Relaxed structures from a DFT study of the reaction O-SiH2(NEt2)* → O-SiH3* + EtN=CHMe (β-hydride elimination; following O-H* + SiH2(NEt2)2 → O-SiH2(NEt2)* + HNEt2; the grafted Si is bonded to one O of the surface) on amorphous SiO2 with 4.1 OH per nm²

They can include metastable forms and reference structures, such as a clean host or a free molecule. Learned potentials proposed many of the starting structures, and made any amorphous part.

A slab (H14O60Si30), relaxed in r2SCAN+rVV10 with the first 34 atoms held:
104
Lattice="12.0481 0 0 -0.1842 12.0409 0 0 0 27.5" pbc="T T F"
H 6.495 8.504 6
H 1.397 2.37 6.221
H 5.891 4.253 6.189
H 11.44 11.547 6.235
O 0.269 11.591 6.618
O 0.771 2.226 6.933
O 8.161 3.645 7.092
H 10.633 4.226 7.212
Si 6.606 3.958 7.436
Si 6.571 8.685 7.449
Si 0.771 0.764 7.654
O 7.192 10.182 7.743
H 2.94 4.14 7.884
Si 9.444 3.98 8.027
O 5.941 2.668 8.148
O 7.549 7.546 8.092
O 5.076 8.57 8.086
O 2.237 0.405 8.21
O 6.488 5.182 8.481
O 9.145 0.083 8.704
O 11.695 0.874 8.784
O 9.067 5.368 8.81
O 3.884 10.753 8.875
O 9.703 2.679 8.951
Si 7.654 6.183 8.968
Si 7.948 10.878 9
Si 3.326 0.06 9.347
Si 10.2 1.178 9.301
Si 4.285 9.267 9.312
O 8.806 9.659 9.647
O 2.968 8.441 9.835
O 6.863 11.426 10.101
O 5.329 9.28 10.562
O 2.308 11.819 10.685
Si 3.018 4.295 9.33
O 3.014 5.891 9.456
O 4.47 1.165 9.661
Si 5.368 2.514 9.67
O 4.388 3.748 9.987
O 1.813 3.591 10.159
O 7.324 6.418 10.537
Si 2.854 7.019 10.569
O 6.528 2.619 10.812
O 10.354 1.096 10.901
Si 9.199 9.473 11.215
O 1.41 6.78 11.274
O 11.731 3.28 11.549
O 10.685 9.999 11.5
O 4.138 7.026 11.573
Si 1.3 3.31 11.672
O 9.005 7.959 11.712
Si 7.108 11.49 11.706
O 9.041 3.183 11.768
Si 10.45 2.368 11.907
Si 4.964 8.399 11.91
O 7.968 0.861 12.038
Si 7.61 2.434 12.012
Si 7.66 7.082 11.966
Si 2.015 0.278 12.143
O 8.182 10.362 12.102
O 1.945 1.913 12.226
O 0.34 11.781 12.388
O 6.411 7.998 12.487
O 1.692 4.569 12.651
Si 1.181 6.12 12.743
O 5.866 11.321 12.727
O 3.968 9.252 12.848
Si 11.426 10.571 12.816
O 7.945 6.053 13.171
O 11.716 6.137 13.345
O 2.775 11.62 13.264
O 10.719 1.832 13.399
O 0.223 9.308 13.369
O 7.141 2.76 13.524
O 1.966 7.173 13.712
O 10.366 11.224 13.882
Si 3.375 10.272 13.956
Si 1.173 8.45 14.37
Si 5.957 11.279 14.38
Si 10.301 0.697 14.469
H 8.029 10.435 14.541
Si 8.238 6.465 14.732
O 8.756 0.947 14.829
Si 11.197 6.599 14.836
O 9.708 7.185 14.76
O 6.233 0.731 14.947
Si 7.388 1.857 14.882
O 2.281 9.5 14.88
O 7.136 10.264 14.863
O 4.577 10.674 14.937
H 7.037 8.349 15.138
O 7.111 7.409 15.362
O 0.156 7.746 15.424
O 8.344 5.114 15.632
H 1.736 0.798 15.724
H 0.679 2.953 15.652
O 11.226 0.889 15.773
H 11.817 4.647 15.837
O 11.114 5.305 15.827
H 9.249 4.937 15.937
H 7.531 3.708 16.073
Si 0.587 1.58 16.232
O 7.304 2.764 16.187
H 0.611 1.674 17.704

A slab (H14O60Si30), relaxed in r2SCAN+rVV10 with the first 34 atoms held:
104
Lattice="12.0481 0 0 -0.1842 12.0409 0 0 0 27.5" pbc="T T F"
H 6.495 8.504 6
H 1.397 2.37 6.221
H 5.891 4.253 6.189
H 11.44 11.547 6.235
O 0.269 11.591 6.618
O 0.771 2.226 6.933
O 8.161 3.645 7.092
H 10.633 4.226 7.212
Si 6.606 3.958 7.436
Si 6.571 8.685 7.449
Si 0.771 0.764 7.654
O 7.192 10.182 7.743
H 2.94 4.14 7.884
Si 9.444 3.98 8.027
O 5.941 2.668 8.148
O 7.549 7.546 8.092
O 5.076 8.57 8.086
O 2.237 0.405 8.21
O 6.488 5.182 8.481
O 9.145 0.083 8.704
O 11.695 0.874 8.784
O 9.067 5.368 8.81
O 3.884 10.753 8.875
O 9.703 2.679 8.951
Si 7.654 6.183 8.968
Si 7.948 10.878 9
Si 3.326 0.06 9.347
Si 10.2 1.178 9.301
Si 4.285 9.267 9.312
O 8.806 9.659 9.647
O 2.968 8.441 9.835
O 6.863 11.426 10.101
O 5.329 9.28 10.562
O 2.308 11.819 10.685
Si 3.018 4.295 9.33
O 3.015 5.892 9.458
O 4.47 1.165 9.661
Si 5.368 2.514 9.67
O 4.387 3.747 9.988
O 1.811 3.595 10.16
O 7.321 6.418 10.536
Si 2.853 7.019 10.571
O 6.529 2.62 10.812
O 10.353 1.095 10.902
Si 9.198 9.47 11.213
O 1.41 6.782 11.277
O 10.688 9.989 11.492
O 11.73 3.278 11.551
O 4.136 7.029 11.577
Si 1.298 3.311 11.672
O 9.002 7.958 11.713
Si 7.11 11.49 11.705
O 9.043 3.181 11.773
Si 10.452 2.364 11.911
Si 4.961 8.402 11.911
O 7.969 0.861 12.037
Si 7.611 2.434 12.012
Si 7.655 7.082 11.966
Si 2.012 0.28 12.141
O 8.184 10.361 12.102
O 1.946 1.914 12.222
O 0.335 11.781 12.373
O 6.408 8 12.488
O 1.688 4.569 12.654
Si 1.179 6.121 12.745
O 5.868 11.323 12.727
O 3.966 9.259 12.846
Si 11.432 10.566 12.803
O 7.938 6.052 13.172
O 11.713 6.143 13.346
O 2.765 11.624 13.27
O 10.724 1.826 13.403
O 0.237 9.309 13.354
O 7.141 2.758 13.525
O 1.967 7.17 13.717
O 10.365 11.211 13.866
Si 3.373 10.277 13.957
Si 1.176 8.453 14.368
Si 5.958 11.279 14.38
Si 10.307 0.679 14.462
H 8.023 10.415 14.513
Si 8.233 6.471 14.73
O 8.763 0.943 14.822
Si 11.191 6.612 14.833
O 9.7 7.194 14.752
Si 7.396 1.854 14.879
O 2.285 9.499 14.883
O 7.136 10.26 14.858
O 4.576 10.679 14.936
O 6.24 0.729 14.951
H 7.031 8.355 15.136
O 7.105 7.414 15.36
O 0.149 7.76 15.419
O 8.342 5.123 15.635
O 11.246 0.819 15.76
O 11.105 5.326 15.833
H 11.822 4.686 15.881
H 9.246 4.953 15.947
H 0.608 2.934 15.956
H 7.541 3.708 16.068
O 7.33 2.761 16.187
Si 11.955 1.892 16.767
H 0.903 1.184 17.592
H 10.941 2.566 17.609

A slab (H14O60Si30), relaxed in r2SCAN+rVV10 with the first 34 atoms held:
104
Lattice="12.0481 0 0 -0.1842 12.0409 0 0 0 27.5" pbc="T T F"
H 6.495 8.504 6
H 1.397 2.37 6.221
H 5.891 4.253 6.189
H 11.44 11.547 6.235
O 0.269 11.591 6.618
O 0.771 2.226 6.933
O 8.161 3.645 7.092
H 10.633 4.226 7.212
Si 6.606 3.958 7.436
Si 6.571 8.685 7.449
Si 0.771 0.764 7.654
O 7.192 10.182 7.743
H 2.94 4.14 7.884
Si 9.444 3.98 8.027
O 5.941 2.668 8.148
O 7.549 7.546 8.092
O 5.076 8.57 8.086
O 2.237 0.405 8.21
O 6.488 5.182 8.481
O 9.145 0.083 8.704
O 11.695 0.874 8.784
O 9.067 5.368 8.81
O 3.884 10.753 8.875
O 9.703 2.679 8.951
Si 7.654 6.183 8.968
Si 7.948 10.878 9
Si 3.326 0.06 9.347
Si 10.2 1.178 9.301
Si 4.285 9.267 9.312
O 8.806 9.659 9.647
O 2.968 8.441 9.835
O 6.863 11.426 10.101
O 5.329 9.28 10.562
O 2.308 11.819 10.685
Si 3.017 4.295 9.33
O 3.015 5.892 9.455
O 4.47 1.165 9.661
Si 5.367 2.514 9.67
O 4.386 3.747 9.988
O 1.81 3.596 10.159
O 7.322 6.418 10.536
Si 2.853 7.019 10.569
O 6.531 2.623 10.808
O 10.352 1.095 10.902
Si 9.198 9.472 11.214
O 1.409 6.78 11.273
O 11.729 3.276 11.55
O 10.686 9.991 11.498
O 4.136 7.027 11.575
Si 1.297 3.309 11.67
O 9.001 7.959 11.714
Si 7.108 11.491 11.705
O 9.043 3.181 11.776
Si 10.451 2.363 11.915
Si 4.961 8.4 11.909
O 7.965 0.863 12.037
Si 7.608 2.436 12.011
Si 7.656 7.082 11.966
Si 2.012 0.279 12.142
O 8.182 10.363 12.102
O 1.947 1.913 12.22
O 0.336 11.779 12.378
O 6.408 7.998 12.489
O 1.687 4.569 12.652
Si 1.178 6.121 12.741
O 5.865 11.32 12.724
O 3.965 9.256 12.843
Si 11.426 10.57 12.811
O 7.941 6.052 13.172
O 11.713 6.142 13.344
O 2.764 11.621 13.271
O 10.727 1.829 13.406
O 0.227 9.312 13.369
O 7.128 2.764 13.519
O 1.964 7.171 13.713
O 10.362 11.221 13.873
Si 3.375 10.274 13.955
Si 1.175 8.452 14.37
Si 5.956 11.279 14.377
Si 10.298 0.696 14.471
H 8.021 10.416 14.491
Si 8.235 6.464 14.731
O 8.748 0.956 14.811
Si 11.195 6.605 14.834
O 9.704 7.184 14.758
O 6.228 0.731 14.945
Si 7.38 1.86 14.875
O 2.289 9.493 14.882
O 7.14 10.267 14.856
O 4.578 10.672 14.935
H 7.033 8.347 15.135
O 7.11 7.409 15.365
O 0.156 7.748 15.425
O 8.341 5.114 15.633
O 11.21 0.875 15.78
O 11.111 5.314 15.831
H 11.86 4.723 15.932
H 9.244 4.929 15.936
H 7.523 3.708 16.071
O 7.297 2.764 16.184
H 0.152 10.75 16.442
Si 11.969 0.031 16.969
H 1.109 0.807 17.384
H 10.865 11.889 18.113

A slab (H14O60Si30), relaxed in r2SCAN+rVV10 with the first 34 atoms held:
104
Lattice="12.0481 0 0 -0.1842 12.0409 0 0 0 27.5" pbc="T T F"
H 6.495 8.504 6
H 1.397 2.37 6.221
H 5.891 4.253 6.189
H 11.44 11.547 6.236
O 0.269 11.59 6.618
O 0.771 2.226 6.933
O 8.161 3.645 7.092
H 10.634 4.226 7.212
Si 6.606 3.958 7.436
Si 6.571 8.685 7.449
Si 0.771 0.764 7.654
O 7.192 10.182 7.744
H 2.94 4.14 7.884
Si 9.444 3.98 8.027
O 5.941 2.668 8.148
O 7.549 7.546 8.092
O 5.076 8.57 8.086
O 2.237 0.405 8.21
O 6.488 5.182 8.481
O 9.145 0.083 8.704
O 11.695 0.874 8.784
O 9.067 5.368 8.81
O 3.884 10.753 8.875
O 9.703 2.679 8.951
Si 7.654 6.183 8.968
Si 7.948 10.878 9
Si 3.326 0.06 9.346
Si 10.2 1.178 9.301
Si 4.285 9.267 9.312
O 8.806 9.659 9.647
O 2.968 8.441 9.835
O 6.863 11.426 10.101
O 5.329 9.28 10.562
O 2.308 11.819 10.685
Si 3.018 4.295 9.33
O 3.013 5.891 9.456
O 4.47 1.165 9.661
Si 5.367 2.515 9.67
O 4.387 3.749 9.988
O 1.813 3.592 10.16
O 7.326 6.418 10.537
Si 2.854 7.018 10.57
O 6.529 2.62 10.811
O 10.356 1.096 10.902
Si 9.199 9.474 11.214
O 1.411 6.779 11.277
O 10.684 10.001 11.499
O 11.732 3.28 11.551
O 4.138 7.025 11.573
Si 1.301 3.31 11.673
O 9.007 7.96 11.712
Si 7.109 11.491 11.706
O 9.042 3.183 11.77
Si 10.451 2.368 11.908
Si 4.965 8.398 11.91
O 7.97 0.862 12.035
Si 7.61 2.434 12.011
Si 7.662 7.082 11.966
Si 2.017 0.278 12.144
O 8.181 10.361 12.102
O 1.947 1.913 12.226
O 0.342 11.78 12.39
O 6.412 7.997 12.486
O 1.693 4.568 12.654
Si 1.182 6.12 12.746
O 5.868 11.325 12.729
Si 11.427 10.571 12.816
O 3.971 9.25 12.85
O 7.948 6.053 13.171
O 2.78 11.619 13.26
O 10.721 1.831 13.401
O 11.719 6.136 13.353
O 0.222 9.307 13.368
O 7.138 2.758 13.523
O 1.968 7.174 13.714
O 10.367 11.224 13.882
Si 3.378 10.273 13.955
Si 1.174 8.452 14.371
Si 5.957 11.28 14.382
Si 10.298 0.696 14.471
H 8.028 10.43 14.534
Si 8.24 6.468 14.731
O 8.753 0.945 14.825
Si 11.198 6.602 14.842
O 9.709 7.188 14.76
Si 7.386 1.858 14.881
O 2.281 9.503 14.879
O 7.137 10.265 14.863
O 4.578 10.674 14.939
O 6.232 0.732 14.952
H 7.037 8.351 15.136
O 7.112 7.411 15.361
O 0.158 7.75 15.427
H 1.716 0.821 15.518
O 8.345 5.117 15.633
O 11.216 0.888 15.78
H 0.664 2.96 15.775
O 11.108 5.314 15.84
H 11.817 4.664 15.876
H 9.25 4.942 15.94
H 7.537 3.712 16.067
Si 0.612 1.532 16.201
O 7.308 2.769 16.184
H 0.753 1.456 17.667

A molecule (C4H9N), relaxed in r2SCAN+rVV10:
14
C4H9N
C -0.352 -0.786 -2.337
C 0.27 -0.507 -1.014
N -0.067 0.481 -0.301
C 0.595 0.655 0.977
C -0.421 0.618 2.109
H -1.112 -0.042 -2.566
H -0.801 -1.782 -2.345
H 0.409 -0.782 -3.123
H 1.052 -1.21 -0.679
H 1.379 -0.102 1.14
H 1.082 1.636 0.963
H 0.064 0.81 3.067
H -1.194 1.37 1.951
H -0.904 -0.359 2.158
